Relaxed structures from a DFT study of Si on Hf's site next to a vacancy of Zr in HfZrO4 (Pc); polar orthorhombic phase, Hf and Zr in alternate (001) planes

They can include metastable forms, forms that only their symmetry keeps from distorting, and reference structures, such as a clean host or a free molecule. Many lattices were held, and may come from another functional. Learned potentials proposed many of the starting structures, and made any amorphous part.

A supercell with the defect (15 Hf, 64 O, 1 Si and 15 Zr atoms, charge -4), relaxed in HSE06:
95
Lattice="10.5309 0 -0.0159 -0.0154 5.0511 10.1562 5.2654 -10.1022 -0.008" pbc="T T T"
Hf 5.461 -8.929 -0.003
Hf 13.377 -6.256 -0.006
Hf 8.085 -6.234 0.028
Hf 10.667 -3.853 -0.001
Hf 2.89 -1.157 0
Hf 5.46 -3.816 0.066
O 11.974 -5.245 1.248
O 6.635 -0.201 1.223
O 9.314 0.159 1.244
O 6.734 -5.242 1.318
O 4.074 -4.874 1.275
O 9.376 -4.904 1.256
O 1.419 -0.186 1.277
O 4.072 0.201 1.27
O 11.226 -7.937 1.709
O 13.907 -7.26 1.73
O 5.954 -7.925 1.812
O 11.195 -2.871 1.772
O 8.577 -2.189 1.796
O 8.619 -7.233 1.869
O 5.951 -2.909 1.924
O 3.28 -2.165 1.891
Zr 10.443 -6.286 2.519
Zr 5.09 -6.25 2.546
Zr 12.981 -3.841 2.536
Zr 10.344 -1.179 2.536
Zr 7.745 -3.848 2.575
Zr 5.107 -1.129 2.603
Zr 2.473 1.153 2.552
Zr 7.659 1.171 2.595
O 9.093 -5.002 3.736
O 6.654 -0.369 3.729
O 3.699 0.019 3.716
O 6.451 -5.232 3.84
O 11.665 -5.173 3.773
O 3.806 -4.867 3.822
O 1.151 -0.164 3.831
O 9.146 0.226 3.827
O 12.5 -7.733 4.109
O 7.171 -7.903 4.343
O 12.408 -2.8 4.303
O 9.771 -2.225 4.319
O 15.12 -7.209 4.362
O 7.217 -2.941 4.448
O 4.561 -2.208 4.424
O 9.811 -7.344 4.596
Hf 13.305 -6.227 5.073
Hf 8.017 -6.148 5.063
Hf 5.436 -3.872 5.113
Hf 10.659 -3.914 5.148
Hf 2.785 -1.189 5.055
Hf 8.038 -1.146 5.076
Hf 10.694 1.19 5.068
Si 4.654 1.977 6.033
O 12.091 -5.036 6.194
O 9.125 -4.721 6.204
O 11.957 -0.179 6.335
O 9.316 0.19 6.335
O 4.09 0.414 6.287
O 6.654 -5.317 6.374
O 14.631 -4.862 6.351
O 6.753 -0.34 6.467
O 3.361 2.73 6.769
O 5.955 -2.926 6.932
O 11.222 -2.828 6.866
O 8.605 -2.172 6.941
O 3.363 -2.073 6.876
O 5.991 2.139 6.857
O 0.676 2.168 6.911
O 8.581 2.87 6.862
Zr 15.621 -6.222 7.613
Zr 7.795 -3.923 7.614
Zr 12.988 -3.873 7.598
Zr 5.162 -1.167 7.585
Zr 10.311 -1.197 7.637
Zr 7.65 1.18 7.599
Zr 2.366 1.135 7.699
O 6.489 -5.232 8.893
O 11.911 -5.153 8.882
O 14.439 -4.834 8.869
O 6.439 -0.165 8.942
O 11.679 -0.144 8.895
O 3.808 0.158 8.865
O 9.062 0.188 8.896
O 9.068 -4.771 8.961
O 12.397 -2.764 9.355
O 4.554 -2.194 9.418
O 1.856 2.221 9.419
O 9.771 2.866 9.415
O 7.155 -2.832 9.484
O 9.796 -2.174 9.452
O 7.179 2.18 9.483
O 4.472 2.814 9.715
Hf 10.701 -3.968 10.042
Hf 8.019 3.929 10.102

A supercell with the defect (15 Hf, 64 O, 1 Si and 15 Zr atoms, charge -4), relaxed in PBEsol:
95
Lattice="10.5309 0 -0.0159 -0.0154 5.0511 10.1562 5.2654 -10.1022 -0.008" pbc="T T T"
Hf 5.458 -8.932 -0.007
Hf 8.086 -6.228 0.016
Hf 13.377 -6.249 -0.018
Hf 10.67 -3.861 -0.009
Hf 2.883 -1.15 -0.003
Hf 5.46 -3.83 0.055
O 11.954 -5.255 1.247
O 6.617 -0.215 1.218
O 9.296 0.173 1.249
O 6.714 -5.254 1.314
O 4.052 -4.859 1.278
O 9.356 -4.89 1.261
O 1.403 -0.198 1.281
O 4.055 0.219 1.269
O 11.216 -7.951 1.713
O 13.893 -7.247 1.739
O 5.942 -7.937 1.824
O 11.185 -2.884 1.781
O 8.567 -2.174 1.803
O 8.608 -7.216 1.878
O 5.94 -2.925 1.935
O 3.267 -2.15 1.903
Zr 10.441 -6.286 2.511
Zr 5.082 -6.245 2.537
Zr 12.978 -3.846 2.528
Zr 10.34 -1.175 2.529
Zr 2.473 1.155 2.546
Zr 7.744 -3.852 2.563
Zr 5.101 -1.129 2.587
Zr 7.652 1.161 2.584
O 9.118 -4.978 3.743
O 6.657 -0.383 3.723
O 3.714 0.035 3.72
O 6.465 -5.242 3.835
O 11.689 -5.197 3.777
O 3.82 -4.853 3.827
O 1.164 -0.174 3.835
O 9.155 0.234 3.828
O 12.505 -7.764 4.129
O 12.409 -2.816 4.311
O 9.781 -2.213 4.329
O 7.179 -7.91 4.355
O 15.125 -7.194 4.369
O 4.564 -2.196 4.432
O 7.226 -2.951 4.453
O 9.821 -7.328 4.583
Hf 2.785 -1.185 5.046
Hf 13.304 -6.226 5.064
Hf 8.021 -6.139 5.053
Hf 5.437 -3.878 5.099
Hf 10.662 -3.923 5.132
Hf 8.044 -1.144 5.066
Hf 10.697 1.19 5.059
Si 4.656 1.981 6.029
O 12.078 -5.053 6.203
O 9.122 -4.715 6.211
O 11.942 -0.19 6.338
O 9.306 0.201 6.338
O 4.078 0.407 6.283
O 6.645 -5.324 6.373
O 14.621 -4.85 6.354
O 6.741 -0.336 6.453
O 3.355 2.743 6.771
O 5.948 -2.932 6.938
O 11.216 -2.839 6.872
O 3.35 -2.062 6.889
O 5.993 2.145 6.878
O 0.672 2.158 6.921
O 8.58 2.879 6.871
O 8.593 -2.161 6.951
Zr 15.618 -6.22 7.606
Zr 7.786 -3.926 7.607
Zr 12.991 -3.875 7.589
Zr 5.16 -1.163 7.572
Zr 10.312 -1.196 7.625
Zr 7.659 1.173 7.591
Zr 2.365 1.13 7.689
O 6.495 -5.243 8.896
O 11.911 -5.171 8.872
O 14.445 -4.823 8.872
O 6.462 -0.185 8.938
O 11.702 -0.165 8.9
O 3.836 0.185 8.873
O 9.085 0.202 8.898
O 9.072 -4.771 8.953
O 12.4 -2.78 9.366
O 4.558 -2.18 9.424
O 1.866 2.209 9.427
O 9.779 2.877 9.425
O 7.16 -2.847 9.499
O 9.801 -2.167 9.458
O 7.189 2.164 9.49
O 4.491 2.837 9.743
Hf 10.702 -3.972 10.029
Hf 8.021 3.929 10.096

A supercell with the defect (15 Hf, 64 O, 1 Si and 15 Zr atoms, charge -4), relaxed in RPBE:
95
Lattice="10.5309 0 -0.0159 -0.0154 5.0511 10.1562 5.2654 -10.1022 -0.008" pbc="T T T"
Hf 5.454 -8.937 -0.009
Hf 8.082 -6.224 0
Hf 5.455 -3.829 0.033
O 11.936 -5.264 1.233
O 9.331 -4.871 1.248
O 6.606 -0.224 1.208
O 9.279 0.188 1.242
O 6.691 -5.267 1.294
O 4.034 -4.844 1.264
O 1.392 -0.215 1.269
O 4.037 0.239 1.254
O 11.2 -7.963 1.747
O 13.864 -7.226 1.773
O 11.172 -2.902 1.804
O 8.552 -2.161 1.828
O 5.923 -7.958 1.854
O 8.587 -7.197 1.903
O 3.255 -2.138 1.916
O 5.922 -2.944 1.959
Zr 10.43 -6.277 2.488
Zr 5.081 -6.241 2.525
Zr 7.738 -3.855 2.55
Zr 12.983 -3.85 2.517
Zr 10.339 -1.173 2.521
Zr 2.479 1.149 2.541
Zr 5.1 -1.125 2.574
Zr 7.647 1.165 2.594
O 9.139 -4.962 3.74
O 6.655 -0.397 3.712
O 3.744 0.062 3.722
O 6.48 -5.259 3.817
O 11.713 -5.237 3.765
O 3.834 -4.843 3.815
O 1.182 -0.191 3.824
O 9.169 0.239 3.814
O 12.517 -7.843 4.213
O 12.43 -2.842 4.335
O 15.139 -7.179 4.389
O 9.8 -2.199 4.353
O 1.935 2.173 4.39
O 7.242 -2.969 4.47
O 4.581 -2.179 4.452
O 9.85 -7.32 4.614
Hf 2.794 -1.181 5.038
Hf 13.294 -6.238 5.056
Hf 8.033 -6.144 5.05
Hf 5.435 -3.886 5.085
Hf 10.664 -3.938 5.119
Hf 8.041 -1.145 5.058
Hf 10.7 1.188 5.051
Si 4.663 2.008 6.067
O 12.042 -5.097 6.211
O 9.124 -4.712 6.215
O 14.599 -4.838 6.34
O 11.932 -0.202 6.328
O 9.294 0.212 6.327
O 4.073 0.433 6.273
O 6.633 -5.335 6.357
O 6.707 -0.311 6.409
O 3.363 2.775 6.816
O 11.198 -2.859 6.892
O 3.33 -2.046 6.913
O 11.193 2.145 6.93
O 8.569 2.891 6.898
O 5.932 -2.942 6.955
O 8.567 -2.137 6.981
O 5.967 2.17 6.963
Zr 15.612 -6.215 7.598
Zr 7.787 -3.927 7.6
Zr 12.975 -3.893 7.573
Zr 5.158 -1.163 7.555
Zr 10.316 -1.193 7.615
Zr 7.657 1.169 7.573
Zr 2.372 1.128 7.674
O 11.897 -5.207 8.843
O 6.504 -5.258 8.882
O 9.092 -4.778 8.917
O 14.446 -4.808 8.86
O 6.483 -0.207 8.914
O 11.725 -0.188 8.889
O 3.859 0.209 8.864
O 9.105 0.219 8.881
O 12.42 -2.815 9.391
O 1.894 2.187 9.447
O 9.803 2.9 9.448
O 7.179 -2.872 9.525
O 4.576 -2.16 9.452
O 9.819 -2.153 9.479
O 7.215 2.136 9.518
O 4.534 2.879 9.755
Hf 10.703 -3.982 10.015
Hf 13.36 -1.196 10.127
Hf 10.659 1.19 10.136
Hf 2.87 3.903 10.136
Hf 8.014 3.926 10.088

A supercell with the defect (15 Hf, 64 O, 1 Si and 15 Zr atoms, charge -4), relaxed in r2SCAN:
95
Lattice="10.5309 0 -0.0159 -0.0154 5.0511 10.1562 5.2654 -10.1022 -0.008" pbc="T T T"
Hf 5.457 -8.932 -0.007
Hf 8.084 -6.226 0.016
Hf 13.375 -6.248 -0.017
Hf 10.669 -3.862 -0.007
Hf 5.457 -3.828 0.051
O 11.958 -5.255 1.242
O 6.622 -0.215 1.213
O 9.299 0.173 1.241
O 6.716 -5.254 1.306
O 4.056 -4.86 1.27
O 9.357 -4.891 1.254
O 1.407 -0.199 1.272
O 4.057 0.218 1.261
O 11.213 -7.953 1.717
O 13.886 -7.244 1.744
O 5.937 -7.941 1.827
O 11.182 -2.887 1.784
O 8.564 -2.173 1.806
O 8.604 -7.215 1.881
O 5.936 -2.927 1.937
O 3.265 -2.149 1.9
Zr 10.442 -6.29 2.515
Zr 5.088 -6.246 2.538
Zr 12.983 -3.844 2.529
Zr 10.344 -1.176 2.53
Zr 2.477 1.154 2.546
Zr 7.746 -3.85 2.564
Zr 5.106 -1.129 2.589
Zr 7.657 1.166 2.589
O 9.115 -4.98 3.743
O 6.656 -0.382 3.723
O 3.716 0.036 3.719
O 6.465 -5.242 3.834
O 11.689 -5.197 3.774
O 3.82 -4.854 3.825
O 1.164 -0.174 3.833
O 9.156 0.234 3.825
O 12.503 -7.768 4.141
O 12.411 -2.812 4.317
O 9.779 -2.216 4.333
O 7.179 -7.907 4.36
O 15.123 -7.199 4.375
O 4.564 -2.198 4.439
O 7.224 -2.948 4.46
O 9.823 -7.333 4.596
Hf 2.787 -1.182 5.049
Hf 13.302 -6.227 5.066
Hf 8.023 -6.142 5.055
Hf 5.436 -3.878 5.1
Hf 10.662 -3.924 5.132
Hf 8.042 -1.144 5.069
Hf 10.696 1.189 5.06
Si 4.657 1.987 6.038
O 12.075 -5.056 6.199
O 9.128 -4.717 6.208
O 14.622 -4.852 6.346
O 11.947 -0.186 6.332
O 9.309 0.201 6.331
O 4.082 0.421 6.277
O 6.648 -5.325 6.365
O 6.738 -0.33 6.444
O 3.362 2.747 6.776
O 5.944 -2.935 6.941
O 11.211 -2.841 6.873
O 3.346 -2.059 6.891
O 0.669 2.157 6.923
O 5.981 2.15 6.889
O 8.574 2.882 6.874
O 8.589 -2.157 6.954
Zr 15.622 -6.22 7.608
Zr 7.795 -3.925 7.608
Zr 12.987 -3.879 7.589
Zr 5.162 -1.166 7.571
Zr 10.316 -1.196 7.627
Zr 7.657 1.179 7.589
Zr 2.37 1.136 7.691
O 6.497 -5.243 8.892
O 11.908 -5.175 8.868
O 9.078 -4.775 8.946
O 14.445 -4.823 8.869
O 6.461 -0.185 8.934
O 11.703 -0.163 8.898
O 3.834 0.184 8.869
O 9.083 0.203 8.895
O 12.401 -2.782 9.372
O 4.557 -2.183 9.433
O 1.866 2.212 9.433
O 9.78 2.874 9.43
O 7.161 -2.846 9.505
O 9.8 -2.17 9.462
O 7.189 2.165 9.499
O 4.492 2.836 9.737
Hf 10.702 -3.974 10.03
Hf 2.869 3.901 10.149
Hf 8.019 3.928 10.096
